Relaxed surfaces of Cu26Na3 (P4/mmm)

Miller indices refer to the conventional cell with roughly a = 3.5 Å, c = 32.3 Å. A slab's termination, or an adsorbate's site, needn't be the most stable one. Unless it was free, the lattice is the bulk crystal's, which may come from another functional.

A (111) slab (130 Cu and 15 Na atoms), relaxed in r2SCAN+rVV10:
145
Lattice="4.9955 0 0 2.4977 32.3055 0 0 0 26.9928" pbc="T T F"
Na 4.996 11.697 7.323
Cu 2.498 1.89 7.462
Cu 4.996 1.889 7.462
Cu 3.742 21.769 7.65
Cu 6.249 21.769 7.649
Cu 2.498 5.431 7.808
Cu 4.996 5.438 7.811
Cu 3.746 25.282 7.866
Cu 6.245 25.282 7.866
Cu 4.996 8.926 8.212
Cu 2.498 8.978 8.186
Cu 3.747 28.816 8.164
Cu 6.245 28.816 8.164
Na 2.498 15.916 8.275
Na 4.995 19.208 8.372
Cu 3.747 32.297 8.418
Cu 6.244 32.297 8.418
Cu 1.249 3.549 8.764
Cu 3.748 3.549 8.764
Cu 2.498 23.42 8.882
Cu 4.995 23.417 8.877
Cu 1.256 7.059 9.153
Cu 3.741 7.059 9.153
Cu 2.498 26.949 9.154
Cu 4.996 26.949 9.153
Cu 2.498 30.461 9.483
Cu 4.996 30.46 9.482
Cu 1.245 10.503 9.627
Cu 3.752 10.503 9.627
Cu 2.498 1.638 9.886
Cu 4.996 1.638 9.886
Cu 3.748 21.49 10.022
Cu 6.243 21.491 10.022
Cu 2.498 5.152 10.266
Cu 4.996 5.156 10.265
Cu 3.747 25.063 10.318
Cu 6.244 25.063 10.318
Cu 3.747 28.579 10.63
Cu 6.244 28.579 10.63
Cu 4.996 8.648 10.685
Cu 2.498 8.65 10.672
Na 2.498 12.873 10.688
Na 4.996 15.884 10.866
Na 2.498 18.928 11.004
Cu 3.747 32.058 10.959
Cu 6.244 32.058 10.959
Cu 1.249 3.262 11.313
Cu 3.747 3.262 11.313
Cu 2.498 23.148 11.384
Cu 4.995 23.152 11.383
Cu 1.25 6.771 11.706
Cu 3.746 6.771 11.706
Cu 2.498 26.709 11.71
Cu 4.995 26.71 11.71
Cu 1.256 10.337 12.073
Cu 3.741 10.337 12.073
Cu 2.498 30.204 12.053
Cu 4.995 30.204 12.053
Cu 2.498 1.38 12.4
Cu 4.996 1.379 12.401
Cu 3.747 21.233 12.456
Cu 6.243 21.233 12.456
Cu 2.498 4.879 12.773
Cu 4.996 4.88 12.772
Cu 3.747 24.812 12.8
Cu 6.244 24.812 12.8
Cu 2.498 8.44 13.143
Cu 4.996 8.443 13.144
Cu 3.747 28.338 13.154
Cu 6.244 28.338 13.154
Na 4.996 12.641 13.399
Na 2.498 15.67 13.496
Cu 3.747 31.823 13.496
Cu 6.244 31.823 13.496
Na 4.995 18.699 13.594
Cu 1.249 3.002 13.839
Cu 3.747 3.002 13.839
Cu 2.497 22.9 13.85
Cu 4.995 22.897 13.849
Cu 1.249 6.528 14.193
Cu 3.747 6.528 14.193
Cu 2.497 26.461 14.22
Cu 4.995 26.46 14.221
Cu 1.248 10.107 14.537
Cu 3.748 10.107 14.537
Cu 2.498 29.96 14.592
Cu 4.995 29.961 14.592
Cu 2.498 1.136 14.94
Cu 4.995 1.136 14.94
Cu 3.74 21.003 14.92
Cu 6.25 21.003 14.92
Cu 2.498 4.631 15.283
Cu 4.996 4.63 15.282
Cu 3.745 24.569 15.287
Cu 6.245 24.569 15.287
Cu 2.498 8.192 15.609
Cu 4.996 8.188 15.61
Cu 3.747 28.078 15.68
Cu 6.244 28.078 15.68
Na 2.498 12.412 15.989
Cu 3.746 31.587 16.034
Cu 6.244 31.587 16.034
Na 4.995 15.456 16.127
Na 2.497 18.467 16.304
Cu 2.497 22.69 16.321
Cu 4.995 22.692 16.308
Cu 1.249 2.761 16.363
Cu 3.746 2.761 16.363
Cu 1.248 6.277 16.675
Cu 3.747 6.277 16.675
Cu 2.497 26.188 16.727
Cu 4.995 26.184 16.728
Cu 1.247 9.849 16.971
Cu 3.748 9.849 16.971
Cu 2.497 29.702 17.107
Cu 4.995 29.702 17.107
Cu 3.75 20.837 17.366
Cu 6.239 20.837 17.366
Cu 2.498 0.879 17.51
Cu 4.995 0.88 17.51
Cu 2.498 4.391 17.839
Cu 4.995 4.391 17.84
Cu 3.74 24.281 17.839
Cu 6.25 24.281 17.839
Cu 2.498 7.92 18.11
Cu 4.995 7.923 18.116
Cu 3.747 27.79 18.229
Cu 6.243 27.79 18.229
Na 4.995 12.132 18.621
Cu 3.746 31.349 18.575
Cu 6.244 31.349 18.575
Na 2.498 15.423 18.718
Cu 1.249 2.524 18.829
Cu 3.746 2.524 18.829
Cu 2.497 22.362 18.807
Cu 4.995 22.414 18.781
Cu 1.249 6.058 19.127
Cu 3.746 6.058 19.127
Cu 2.497 25.909 19.185
Cu 4.995 25.902 19.182
Cu 1.254 9.571 19.343
Cu 3.742 9.571 19.343
Cu 2.497 29.45 19.531
Cu 4.995 29.451 19.531
Na 4.995 19.642 19.67

A (100) slab (78 Cu and 9 Na atoms), relaxed in r2SCAN+rVV10 with the first 29 atoms held:
87
Lattice="3.5323 0 0 0 32.2088 0 0 0 23.6508" pbc="T T F"
Cu 1.766 0 10.942
Cu 0 1.8 10.942
Cu 1.766 3.602 10.942
Cu 0 5.402 10.942
Cu 1.766 7.206 10.942
Cu 0 9.009 10.942
Cu 1.766 10.789 10.942
Na 0 13.184 10.942
Na 0 19.025 10.942
Cu 1.766 21.42 10.942
Cu 0 23.2 10.942
Cu 1.766 25.003 10.942
Cu 0 26.806 10.942
Cu 1.766 28.606 10.942
Cu 0 30.408 10.942
Cu 0 0 12.708
Cu 1.766 1.801 12.708
Cu 0 3.602 12.708
Cu 1.766 5.403 12.708
Cu 0 7.206 12.708
Cu 1.766 9.01 12.708
Cu 0 10.789 12.708
Na 1.766 16.104 12.708
Cu 0 21.42 12.708
Cu 1.766 23.199 12.708
Cu 0 25.003 12.708
Cu 1.766 26.805 12.708
Cu 0 28.606 12.708
Cu 1.766 30.408 12.708
Na 0 12.992 7.271
Na 0 19.216 7.271
Cu 1.766 0 7.422
Cu 0 1.796 7.421
Cu 1.766 3.587 7.421
Cu 0 5.384 7.419
Cu 1.766 7.169 7.424
Cu 0 8.945 7.44
Cu 0 23.264 7.44
Cu 1.766 25.039 7.424
Cu 0 26.825 7.419
Cu 1.766 28.622 7.421
Cu 0 30.413 7.421
Cu 1.766 10.654 7.532
Cu 1.766 21.555 7.532
Na 1.766 16.104 9.027
Cu 0 0 9.156
Cu 1.766 1.797 9.156
Cu 0 3.593 9.155
Cu 1.766 5.384 9.159
Cu 0 7.173 9.162
Cu 1.766 8.948 9.194
Cu 0 10.76 9.19
Cu 0 21.449 9.19
Cu 1.766 23.261 9.194
Cu 0 25.036 9.162
Cu 1.766 26.825 9.159
Cu 0 28.616 9.155
Cu 1.766 30.412 9.156
Cu 1.766 0 14.495
Cu 0 1.796 14.495
Cu 1.766 3.586 14.496
Cu 0 5.378 14.49
Cu 1.766 7.16 14.483
Cu 0 8.948 14.466
Cu 1.766 10.738 14.472
Cu 1.766 21.471 14.472
Cu 0 23.261 14.466
Cu 1.766 25.049 14.483
Cu 0 26.831 14.49
Cu 1.766 28.623 14.496
Cu 0 30.413 14.495
Na 0 13.133 14.583
Na 0 19.076 14.583
Cu 0 0 16.232
Cu 1.766 1.793 16.233
Cu 0 3.583 16.232
Cu 1.766 5.372 16.232
Cu 0 7.153 16.229
Cu 1.766 8.908 16.214
Cu 0 10.611 16.162
Na 1.766 16.104 16.224
Cu 0 21.598 16.162
Cu 1.766 23.301 16.214
Cu 0 25.056 16.229
Cu 1.766 26.837 16.232
Cu 0 28.626 16.232
Cu 1.766 30.416 16.233
